Relaxed structures from a DFT study of Al on Ga's site at the perfect basal screw dislocation in GaN (P63mc)

They can include metastable forms and reference structures, such as a clean host or a free molecule. Learned potentials proposed many of the starting structures, and made any amorphous part.

Carriers that the clean core traps (288 Ga and 288 N atoms, charge +1, net moment 0.9 μB), relaxed in r2SCAN:
576
Lattice="16.6421 -15.5336 1.5917 16.5744 15.5336 -1.592 0 0 12.7345" pbc="T T T"
N 23.269 7.444 -0.686
Ga 10.365 8.083 -0.629
N 12.206 7.449 -0.477
Ga 21.432 8.092 -0.516
N 21.436 10.045 -0.495
Ga 12.21 10.668 -0.489
N 21.43 4.876 -0.407
Ga 12.219 5.499 -0.419
N 17.738 7.458 -0.409
Ga 15.898 8.091 -0.401
N 15.9 10.041 -0.403
Ga 17.739 10.68 -0.398
N 15.905 4.864 -0.315
Ga 17.741 5.509 -0.325
N 17.734 12.631 -0.323
Ga 15.896 13.266 -0.298
N 12.204 2.262 -0.184
Ga 21.403 2.926 -0.246
N 17.724 2.274 -0.137
Ga 15.894 2.915 -0.146
N 15.928 -0.318 0.137
Ga 17.757 0.328 0.113
N 21.447 -0.319 0.202
Ga 12.239 0.316 0.183
N 3.86 2.275 0.208
Ga 29.744 2.913 0.196
N 17.769 -2.902 0.325
Ga 15.93 -2.268 0.301
Ga 23.253 0.35 0.275
N 12.245 -2.916 0.392
Ga 21.462 -2.271 0.419
N 10.428 -0.323 0.379
N 26.001 2.246 0.352
Ga 10.412 -2.27 0.536
N 23.299 -2.893 0.628
Ga 7.606 2.903 0.559
N 7.613 4.852 0.61
Ga 26.051 5.491 0.631
N 10.404 -5.498 0.656
Ga 23.309 -4.849 0.655
N 27.012 -5.499 0.938
Ga 6.7 -4.849 0.939
N 9.431 7.442 0.949
Ga 24.202 8.086 0.885
N 6.69 -2.893 0.966
Ga 24.216 2.904 1.035
N 24.222 4.853 0.983
Ga 9.442 5.49 0.963
Ga 27.021 -2.269 1.059
N 20.501 7.461 1.09
Ga 13.135 8.086 1.123
N 13.137 10.035 1.108
Ga 20.504 10.679 1.113
N 28.854 -2.918 1.202
Ga 4.853 -2.271 1.175
N 27.037 -0.324 1.214
N 9.392 2.246 1.242
N 13.147 4.859 1.197
Ga 20.502 5.513 1.186
N 14.975 7.453 1.191
Ga 18.662 8.095 1.176
N 18.664 10.045 1.185
Ga 14.976 10.675 1.19
Ga 6.642 0.349 1.319
N 18.665 4.871 1.273
Ga 14.982 5.503 1.263
N 14.974 12.625 1.277
Ga 18.658 13.267 1.277
N 4.837 -0.319 1.391
Ga 28.848 0.317 1.411
N 20.47 2.274 1.385
Ga 13.136 2.912 1.398
Ga 18.647 2.922 1.433
N 32.535 -0.318 1.456
Ga 1.148 0.328 1.481
N 14.968 2.27 1.461
N 15.002 -13.263 1.725
N 18.686 -0.316 1.73
Ga 15 0.321 1.712
Ga 20.51 0.339 1.746
Ga 18.679 -12.612 1.753
N 13.175 -0.322 1.789
N 28.812 2.262 1.778
Ga 4.793 2.926 1.84
N 18.698 -10.661 1.913
Ga 15.016 -10.03 1.922
N 15.009 -2.908 1.908
Ga 18.693 -2.267 1.908
Ga 26.987 2.908 1.946
N 13.181 -10.674 1.989
Ga 20.534 -10.021 1.999
N 15.009 -8.079 1.995
Ga 18.695 -7.438 2.009
N 18.698 -5.488 2.001
Ga 15.01 -4.859 1.996
N 20.531 -2.901 2.011
Ga 13.171 -2.273 1.958
N 24.296 -0.312 2.018
Ga 9.442 0.317 1.963
N 6.59 2.243 2.025
N 20.535 -8.072 2.095
Ga 13.168 -7.447 2.063
N 13.172 -5.497 2.078
Ga 20.539 -4.855 2.073
N 9.465 -8.09 2.237
N 9.463 -2.905 2.168
Ga 24.248 -2.257 2.23
N 26.996 4.851 2.182
Ga 6.662 5.489 2.192
Ga 24.235 -7.449 2.301
N 24.243 -5.493 2.269
Ga 9.471 -4.857 2.26
N 7.634 -5.492 2.509
Ga 26.08 -4.857 2.517
Ga 7.639 -2.257 2.547
N 23.269 7.444 2.498
N 26.071 -2.906 2.609
N 10.388 4.849 2.595
Ga 23.272 5.49 2.585
Ga 10.365 8.083 2.555
N 12.206 7.449 2.707
Ga 21.432 8.092 2.667
N 21.436 10.045 2.688
Ga 12.21 10.668 2.695
N 3.921 -2.902 2.766
Ga 29.779 -2.272 2.821
N 7.686 -0.312 2.759
Ga 26.053 0.318 2.815
N 23.199 2.242 2.753
Ga 10.378 2.907 2.832
N 21.43 4.876 2.777
Ga 12.219 5.5 2.765
N 17.738 7.458 2.775
Ga 15.898 8.091 2.783
N 15.9 10.041 2.78
Ga 17.739 10.68 2.786
Ga 21.403 2.926 2.937
N 15.905 4.864 2.869
Ga 17.741 5.509 2.858
N 17.734 12.631 2.861
Ga 15.896 13.266 2.885
N 2.076 -0.316 3.047
N 29.783 -0.323 2.988
Ga 3.9 0.339 3.032
N 12.204 2.262 3
N 17.724 2.274 3.047
Ga 15.894 2.915 3.038
Ga 31.608 0.322 3.065
N 17.757 -13.259 3.322
Ga 15.926 -12.618 3.332
N 15.928 -0.318 3.321
Ga 17.757 0.328 3.296
N 21.447 -0.319 3.386
Ga 12.239 0.316 3.366
N 3.86 2.275 3.392
Ga 29.744 2.913 3.38
N 15.938 -10.668 3.5
Ga 17.774 -10.025 3.51
N 17.769 -2.902 3.508
Ga 15.93 -2.268 3.484
Ga 23.253 0.35 3.459
N 26.001 2.246 3.535
N 21.464 -10.657 3.592
Ga 12.253 -10.033 3.604
N 17.772 -8.075 3.594
Ga 15.932 -7.442 3.586
N 15.934 -5.491 3.589
Ga 17.773 -4.854 3.584
N 12.245 -2.916 3.576
Ga 21.462 -2.271 3.602
N 10.428 -0.323 3.563
N 12.24 -8.083 3.662
Ga 21.465 -7.442 3.702
N 21.47 -5.489 3.681
Ga 12.244 -4.866 3.675
Ga 10.412 -2.27 3.719
Ga 7.606 2.903 3.742
Ga 10.399 -7.45 3.814
N 10.404 -5.498 3.839
Ga 23.309 -4.849 3.839
N 23.299 -2.893 3.811
N 7.613 4.852 3.794
Ga 26.051 5.491 3.814
N 23.303 -8.09 3.871
N 27.012 -5.499 4.122
Ga 6.7 -4.849 4.122
N 6.69 -2.893 4.149
Ga 9.442 5.49 4.147
N 9.431 7.442 4.133
Ga 24.202 8.086 4.069
Ga 27.021 -2.269 4.242
Ga 24.216 2.904 4.218
N 24.222 4.853 4.167
N 20.501 7.461 4.274
Ga 13.135 8.086 4.306
N 13.137 10.035 4.292
Ga 20.504 10.679 4.296
N 28.853 -2.918 4.386
Ga 4.853 -2.271 4.359
N 27.037 -0.324 4.398
N 9.392 2.246 4.426
N 13.147 4.859 4.381
Ga 14.982 5.503 4.447
Ga 20.502 5.513 4.37
N 14.975 7.453 4.375
Ga 18.662 8.095 4.36
N 18.664 10.045 4.369
Ga 14.976 10.675 4.374
Ga 6.642 0.349 4.503
N 18.665 4.871 4.456
N 14.974 12.625 4.461
Ga 18.658 13.267 4.461
N 4.837 -0.319 4.575
N 32.535 -0.318 4.639
Ga 28.848 0.317 4.595
N 14.968 2.27 4.644
N 20.47 2.274 4.569
Ga 13.136 2.912 4.582
Ga 18.647 2.922 4.617
Ga 1.148 0.328 4.664
N 15.002 -13.263 4.908
Ga 18.679 -12.612 4.936
N 18.686 -0.316 4.914
Ga 15 0.321 4.896
Ga 20.51 0.339 4.929
N 13.175 -0.322 4.973
N 28.812 2.262 4.961
Ga 4.793 2.926 5.024
N 18.698 -10.661 5.096
Ga 15.016 -10.03 5.106
N 15.009 -2.908 5.092
Ga 13.171 -2.273 5.141
Ga 18.693 -2.267 5.092
Ga 9.442 0.317 5.146
Ga 26.987 2.908 5.13
N 13.181 -10.674 5.172
Ga 20.534 -10.021 5.183
N 15.009 -8.079 5.178
Ga 13.168 -7.447 5.247
Ga 18.695 -7.439 5.193
N 18.698 -5.488 5.184
Ga 15.01 -4.859 5.179
N 20.531 -2.902 5.195
N 24.295 -0.312 5.202
N 6.59 2.243 5.208
N 20.535 -8.072 5.279
N 13.172 -5.497 5.262
Ga 20.539 -4.855 5.256
N 9.465 -8.09 5.42
Ga 9.471 -4.857 5.444
N 9.463 -2.905 5.352
Ga 24.248 -2.257 5.414
N 26.996 4.851 5.366
Ga 6.662 5.489 5.376
Ga 24.235 -7.449 5.484
N 24.243 -5.493 5.452
N 7.634 -5.492 5.692
Ga 26.08 -4.857 5.701
Ga 7.639 -2.257 5.731
N 23.269 7.444 5.681
Ga 10.365 8.083 5.739
N 26.071 -2.906 5.793
N 10.388 4.849 5.779
Ga 23.272 5.49 5.769
N 3.921 -2.902 5.95
N 7.686 -0.312 5.942
N 23.199 2.242 5.937
Ga 12.219 5.5 5.949
N 12.206 7.449 5.89
Ga 21.432 8.092 5.851
N 21.436 10.045 5.872
Ga 12.21 10.668 5.878
Ga 29.779 -2.272 6.004
Ga 26.052 0.318 5.998
Ga 10.378 2.907 6.015
N 21.43 4.876 5.96
Ga 17.741 5.509 6.042
N 17.738 7.458 5.958
Ga 15.898 8.091 5.967
N 15.9 10.041 5.964
Ga 17.739 10.68 5.969
N 17.734 12.631 6.045
Ga 21.403 2.926 6.121
N 15.905 4.864 6.052
Ga 15.896 13.266 6.069
N 2.076 -0.316 6.231
N 29.783 -0.323 6.172
Ga 3.9 0.339 6.215
Ga 31.608 0.322 6.249
N 12.204 2.262 6.183
N 17.724 2.274 6.23
Ga 15.894 2.915 6.221
N 17.757 -13.259 6.506
Ga 15.926 -12.618 6.515
N 15.928 -0.318 6.505
Ga 12.239 0.316 6.55
Ga 17.757 0.328 6.48
N 21.446 -0.32 6.57
Ga 23.253 0.35 6.643
N 3.86 2.275 6.576
Ga 29.744 2.913 6.563
N 15.938 -10.668 6.684
Ga 17.774 -10.025 6.694
N 17.769 -2.902 6.692
Ga 15.93 -2.268 6.668
N 10.428 -0.323 6.746
N 26.001 2.246 6.719
N 21.464 -10.657 6.776
Ga 12.253 -10.033 6.788
N 12.24 -8.083 6.846
N 17.772 -8.075 6.778
Ga 15.932 -7.442 6.77
N 15.934 -5.491 6.773
Ga 17.773 -4.854 6.767
N 12.245 -2.916 6.759
Ga 21.462 -2.271 6.786
Ga 21.465 -7.442 6.885
N 21.47 -5.489 6.865
Ga 12.244 -4.866 6.859
Ga 10.412 -2.27 6.903
Ga 7.606 2.903 6.926
Ga 10.399 -7.45 6.998
N 10.404 -5.498 7.023
Ga 23.309 -4.849 7.022
N 23.299 -2.893 6.995
N 7.613 4.852 6.978
Ga 26.051 5.491 6.998
N 23.303 -8.09 7.055
N 27.012 -5.499 7.306
Ga 6.7 -4.849 7.306
N 6.69 -2.893 7.333
Ga 9.442 5.49 7.33
N 9.431 7.442 7.317
Ga 24.202 8.086 7.252
Ga 27.021 -2.269 7.426
Ga 24.216 2.904 7.402
N 24.222 4.852 7.35
Ga 4.853 -2.271 7.542
N 20.501 7.461 7.457
Ga 13.135 8.086 7.49
Ga 18.662 8.095 7.543
N 13.137 10.035 7.475
Ga 20.504 10.679 7.48
N 28.853 -2.918 7.569
N 27.037 -0.324 7.582
N 9.392 2.246 7.609
N 13.147 4.859 7.564
N 18.665 4.871 7.64
Ga 14.982 5.503 7.631
Ga 20.502 5.513 7.554
N 14.975 7.453 7.558
N 18.664 10.045 7.552
Ga 14.976 10.675 7.557
N 14.974 12.625 7.645
Ga 18.658 13.267 7.644
Ga 6.642 0.349 7.686
N 4.837 -0.32 7.758
N 32.535 -0.318 7.823
Ga 1.148 0.328 7.848
Ga 28.848 0.317 7.778
N 14.968 2.27 7.828
N 20.47 2.274 7.753
Ga 13.136 2.912 7.765
Ga 18.647 2.922 7.8
N 15.002 -13.263 8.092
Ga 18.679 -12.612 8.12
N 18.686 -0.316 8.097
Ga 15 0.321 8.079
Ga 20.51 0.339 8.113
N 28.812 2.262 8.145
N 13.175 -0.322 8.156
Ga 4.793 2.926 8.207
N 18.698 -10.661 8.28
Ga 15.016 -10.03 8.289
N 15.009 -2.908 8.276
Ga 13.171 -2.273 8.325
Ga 18.693 -2.267 8.276
Ga 9.442 0.317 8.33
Ga 26.986 2.908 8.313
N 13.181 -10.674 8.356
Ga 20.534 -10.021 8.366
N 15.009 -8.079 8.362
Ga 13.168 -7.447 8.431
Ga 18.695 -7.439 8.377
N 13.172 -5.497 8.445
N 18.698 -5.488 8.368
Ga 15.01 -4.859 8.363
Ga 20.539 -4.855 8.44
N 20.531 -2.902 8.378
N 24.295 -0.312 8.386
N 6.59 2.243 8.392
N 20.535 -8.072 8.463
N 9.463 -2.905 8.536
N 26.996 4.85 8.55
N 9.465 -8.09 8.604
N 24.243 -5.493 8.636
Ga 9.471 -4.857 8.628
Ga 24.248 -2.257 8.597
Ga 6.662 5.489 8.559
Ga 24.235 -7.449 8.668
N 7.634 -5.492 8.876
Ga 26.08 -4.857 8.885
Ga 7.639 -2.257 8.914
N 23.269 7.444 8.865
Ga 10.365 8.083 8.922
N 26.071 -2.906 8.977
N 10.388 4.849 8.962
Ga 23.272 5.49 8.952
Ga 21.432 8.092 9.034
N 3.921 -2.902 9.133
N 7.686 -0.312 9.126
N 23.199 2.242 9.12
N 21.43 4.876 9.144
Ga 12.219 5.5 9.132
N 12.206 7.449 9.074
N 17.738 7.458 9.142
N 15.9 10.041 9.148
N 21.436 10.045 9.055
Ga 12.21 10.668 9.062
Ga 29.779 -2.272 9.188
Ga 26.052 0.318 9.182
Ga 10.378 2.907 9.199
N 15.905 4.864 9.236
Ga 17.741 5.509 9.226
Ga 15.898 8.091 9.15
Ga 17.739 10.68 9.153
N 17.734 12.631 9.228
Ga 21.403 2.926 9.305
Ga 15.896 13.266 9.252
N 2.076 -0.316 9.414
N 29.783 -0.323 9.355
Ga 3.9 0.339 9.399
Ga 31.608 0.322 9.432
N 12.204 2.262 9.367
N 17.724 2.274 9.414
Ga 15.894 2.915 9.405
N 17.757 -13.259 9.689
Ga 15.926 -12.618 9.699
N 15.928 -0.318 9.688
Ga 12.239 0.316 9.733
Ga 17.757 0.328 9.664
Ga 29.744 2.913 9.747
N 21.447 -0.32 9.753
Ga 23.253 0.35 9.826
N 3.86 2.275 9.759
N 15.938 -10.668 9.868
Ga 17.774 -10.025 9.878
N 12.245 -2.916 9.943
N 17.769 -2.902 9.875
Ga 15.93 -2.268 9.852
N 10.428 -0.323 9.93
N 26.001 2.246 9.903
N 21.464 -10.657 9.959
Ga 12.253 -10.033 9.971
N 12.24 -8.083 10.03
N 17.772 -8.075 9.962
Ga 15.932 -7.442 9.953
N 15.934 -5.491 9.956
N 21.47 -5.489 10.048
Ga 12.244 -4.866 10.043
Ga 17.773 -4.854 9.951
Ga 21.462 -2.271 9.97
Ga 21.465 -7.442 10.069
Ga 10.412 -2.27 10.087
Ga 7.606 2.903 10.11
N 23.303 -8.09 10.238
Ga 10.399 -7.45 10.182
N 10.404 -5.498 10.207
Ga 23.309 -4.849 10.206
N 23.299 -2.894 10.179
N 7.613 4.852 10.161
Ga 26.051 5.491 10.181
Ga 24.202 8.086 10.436
N 27.012 -5.499 10.489
Ga 6.7 -4.849 10.49
N 6.69 -2.893 10.516
N 24.222 4.852 10.534
Ga 9.442 5.49 10.514
N 9.431 7.442 10.5
Ga 27.021 -2.269 10.61
Ga 24.216 2.904 10.585
N 20.501 7.461 10.641
Ga 4.853 -2.271 10.726
N 13.147 4.859 10.748
Ga 20.502 5.513 10.737
N 14.975 7.453 10.742
Ga 13.135 8.086 10.673
Ga 18.662 8.095 10.727
N 13.137 10.035 10.659
N 18.664 10.045 10.736
Ga 14.976 10.675 10.741
Ga 20.504 10.679 10.664
N 28.854 -2.918 10.753
N 27.037 -0.324 10.765
N 9.392 2.246 10.793
N 18.665 4.871 10.823
Ga 14.982 5.503 10.814
N 14.974 12.625 10.828
Ga 18.658 13.267 10.828
N 4.837 -0.32 10.942
Ga 6.642 0.349 10.87
N 20.47 2.274 10.936
Ga 13.136 2.912 10.949
N 32.535 -0.318 11.007
Ga 1.148 0.328 11.032
Ga 28.848 0.317 10.962
N 14.968 2.27 11.011
Ga 18.647 2.922 10.984
N 15.002 -13.263 11.276
Ga 18.679 -12.612 11.303
N 13.175 -0.322 11.34
N 18.686 -0.316 11.281
Ga 15 0.321 11.263
Ga 20.51 0.339 11.297
N 28.812 2.262 11.329
Ga 4.793 2.926 11.391
N 13.181 -10.674 11.54
N 18.698 -10.661 11.464
Ga 15.016 -10.03 11.473
Ga 20.534 -10.021 11.55
N 15.009 -8.079 11.545
Ga 15.01 -4.859 11.547
N 15.009 -2.908 11.459
Ga 13.171 -2.273 11.508
Ga 18.693 -2.267 11.459
Ga 9.442 0.317 11.514
Ga 26.987 2.908 11.497
N 20.535 -8.072 11.646
Ga 13.168 -7.447 11.614
Ga 18.695 -7.439 11.56
N 13.172 -5.497 11.629
N 18.698 -5.488 11.551
Ga 20.539 -4.855 11.624
N 20.531 -2.902 11.562
N 24.295 -0.312 11.569
N 6.59 2.243 11.575
N 9.463 -2.905 11.719
N 26.996 4.851 11.733
Ga 6.662 5.489 11.743
N 9.465 -8.09 11.787
N 24.243 -5.493 11.82
Ga 9.471 -4.857 11.811
Ga 24.248 -2.257 11.781
Ga 24.235 -7.449 11.851
N 7.634 -5.492 12.06
Ga 26.08 -4.857 12.068
Ga 7.639 -2.257 12.098
N 10.388 4.849 12.146
Ga 23.272 5.49 12.136
N 26.071 -2.906 12.16
N 3.921 -2.902 12.317
N 7.686 -0.312 12.309
N 23.199 2.242 12.304
Ga 29.779 -2.272 12.372
Ga 26.052 0.318 12.366
Ga 10.378 2.907 12.383
N 29.783 -0.323 12.539
N 2.076 -0.316 12.598
Ga 3.9 0.339 12.583
Ga 31.608 0.322 12.616
N 17.757 -13.259 12.873
Ga 15.926 -12.618 12.882
N 15.938 -10.668 13.051
N 21.464 -10.657 13.143
Ga 17.774 -10.025 13.061
N 17.772 -8.075 13.145
Ga 15.932 -7.442 13.137
N 15.934 -5.491 13.14
Ga 17.773 -4.854 13.135
Ga 12.253 -10.033 13.155
N 12.24 -8.083 13.213
N 21.47 -5.489 13.232
Ga 12.244 -4.866 13.226
Ga 21.465 -7.442 13.253
N 23.303 -8.09 13.422
Ga 10.399 -7.45 13.365
